Relaxed crystal structures

Mg3SiS4Br2 (Pnma), relaxed in r2SCAN:
{"group": "Pbnm", "cell": {"a": 5.968, "b": 13.003, "c": 11.196}, "sites": [["Mg", "8d", 0.9964, 0.6366, 0.4221], ["Mg", "4c", 1.0077, 0.8956, 0.25], ["Si", "4c", 0.4074, 0.7162, 0.25], ["S", "4c", 0.7615, 0.7199, 0.25], ["S", "4c", 0.2565, 0.5674, 0.25], ["S", "8d", 0.2566, 0.793, 0.0998], ["Br", "8d", 0.7456, 0.9665, 0.0799]]}

Mg3SiSe4I2 (Pnma), relaxed in r2SCAN:
{"group": "Pbnm", "cell": {"a": 6.36, "b": 13.893, "c": 11.974}, "sites": [["Mg", "8d", 0.9986, 0.6398, 0.4184], ["Mg", "4c", 0.0199, 0.8934, 0.25], ["Si", "4c", 0.4082, 0.7151, 0.25], ["Se", "4c", 0.7649, 0.7203, 0.25], ["Se", "4c", 0.2512, 0.5671, 0.25], ["Se", "8d", 0.2567, 0.793, 0.0996], ["I", "8d", 0.7468, 0.9656, 0.0805]]}

Mg3SiSe4Br2 (Pnma), relaxed in r2SCAN:
{"group": "Pbnm", "cell": {"a": 6.226, "b": 13.435, "c": 11.611}, "sites": [["Mg", "8d", 0.9995, 0.631, 0.425], ["Mg", "4c", -0.0153, 0.8953, 0.25], ["Si", "4c", 0.4013, 0.7169, 0.25], ["Se", "4c", 0.7635, 0.7185, 0.25], ["Se", "4c", 0.2545, 0.5612, 0.25], ["Se", "8d", 0.2455, 0.7954, 0.0956], ["Br", "8d", 0.7414, 0.967, 0.0797]]}

Mg3SiS4I2 (C2), relaxed in r2SCAN:
{"group": "C2", "cell": {"a": 11.675, "b": 6.062, "c": 7.821, "beta": 100.41}, "sites": [["Si", "2a", 0, 0, 0], ["Mg", "2b", 0, 0.0222, 0.5], ["Mg", "4c", 0.1627, 0.4926, 0.8695], ["S", "4c", 0.0066, 0.218, 0.786], ["S", "4c", 0.1478, 0.7913, 0.0772], ["I", "4c", 0.1734, 0.7117, 0.5692]]}

Mg3SiS4Br2 (P21), relaxed in r2SCAN:
{"group": "P2_1", "cell": {"a": 7.568, "b": 5.971, "c": 9.805, "beta": 101.18}, "sites": [["Mg", "2a", 0.5873, 0, 0.3322], ["Mg", "2a", 0.0785, 0.003, 0.3438], ["Mg", "2a", 0.7502, 0.0101, 0.9856], ["Si", "2a", 0.8055, 0.5966, 0.2171], ["S", "2a", 0.8058, 0.2413, 0.2155], ["S", "2a", 0.8551, 0.7395, 0.4227], ["S", "2a", 0.5564, 0.7441, 0.1155], ["S", "2a", 0.0043, 0.7469, 0.1184], ["Br", "2a", 0.3039, 0.2428, 0.2318], ["Br", "2a", 0.3576, 0.7511, 0.4407]]}

Mg3SiS4Br2 (P-1), relaxed in r2SCAN:
{"group": "P-1", "cell": {"a": 7.483, "b": 9.879, "c": 5.976, "alpha": 89.83, "beta": 90.26, "gamma": 80.02}, "sites": [["Mg", "1a", 0, 0, 0], ["Mg", "1d", 0.5, 0, 0], ["Mg", "2i", 0.1767, 0.3374, 0.0043], ["Mg", "2i", 0.6746, 0.3087, 0.5031], ["Si", "2i", 0.2238, 0.1131, 0.5921], ["S", "2i", 0.226, 0.1129, 0.2391], ["S", "2i", 0.2701, 0.9111, 0.7407], ["S", "2i", 0.9754, 0.2127, 0.7407], ["S", "2i", 0.4274, 0.213, 0.7444], ["Br", "2i", 0.3961, 0.4525, 0.261], ["Br", "2i", 0.8896, 0.4355, 0.2399]]}

Mg3SiSe4Cl2 (Pnma), relaxed in r2SCAN:
{"group": "Pbnm", "cell": {"a": 6.154, "b": 13.173, "c": 11.371}, "sites": [["Mg", "8d", 0.9984, 0.6253, 0.429], ["Mg", "4c", 0.9599, 0.8989, 0.25], ["Si", "4c", 0.3934, 0.7188, 0.25], ["Se", "4c", 0.7584, 0.7176, 0.25], ["Se", "4c", 0.2562, 0.558, 0.25], ["Se", "8d", 0.2338, 0.7973, 0.0928], ["Cl", "8d", 0.7281, 0.9665, 0.0816]]}

Mg3SiS4Br2 (Pnma), relaxed in r2SCAN:
{"group": "Pbnm", "cell": {"a": 5.972, "b": 12.931, "c": 22.58}, "sites": [["Mg", "4a", 0, 0, 0], ["Mg", "8d", 0.0019, -0.0057, 0.1639], ["Mg", "4c", 0.988, 0.2587, 0.25], ["Mg", "8d", 1.0005, 0.2673, 0.579], ["Si", "8d", 0.4088, 0.0901, 0.5835], ["S", "8d", 0.7624, 0.0925, 0.5817], ["S", "8d", 0.2371, 0.4383, 0.5832], ["S", "8d", 0.2575, 0.1646, 0.5084], ["S", "8d", 0.2553, 0.1667, 0.6574], ["Br", "4c", 0.7622, 0.0856, 0.25], ["Br", "4c", 0.2545, 0.4155, 0.25], ["Br", "8d", 0.2464, 0.1634, 0.1659]]}

Mg3SiS4Br2 (I41/amd), relaxed in r2SCAN:
{"group": "I4_1/amd", "origin": 2, "cell": {"a": 7.772, "c": 32.034}, "sites": [["Mg", "8c", 0, 0, 0], ["Mg", "16h", 0, 0.9445, 0.3241], ["Si", "8e", 0, 0.25, 0.2152], ["S", "16h", 0, 0.0201, 0.246], ["S", "16h", 0, 0.0144, 0.0737], ["Br", "16h", 0, 0.9874, 0.4165]]}

Mg3SiS4Br2 (I41/amd), relaxed in r2SCAN:
{"group": "I4_1/amd", "origin": 2, "cell": {"a": 7.299, "c": 31.359}, "sites": [["Mg", "8c", 0, 0, 0], ["Mg", "16h", 0, 0.0119, 0.3286], ["Si", "8e", 0, 0.25, 0.2062], ["S", "16h", 0, 0.0101, 0.2467], ["Br", "16h", 0, 0.0053, 0.0813], ["S", "16h", 0, 0.992, 0.4152]]}
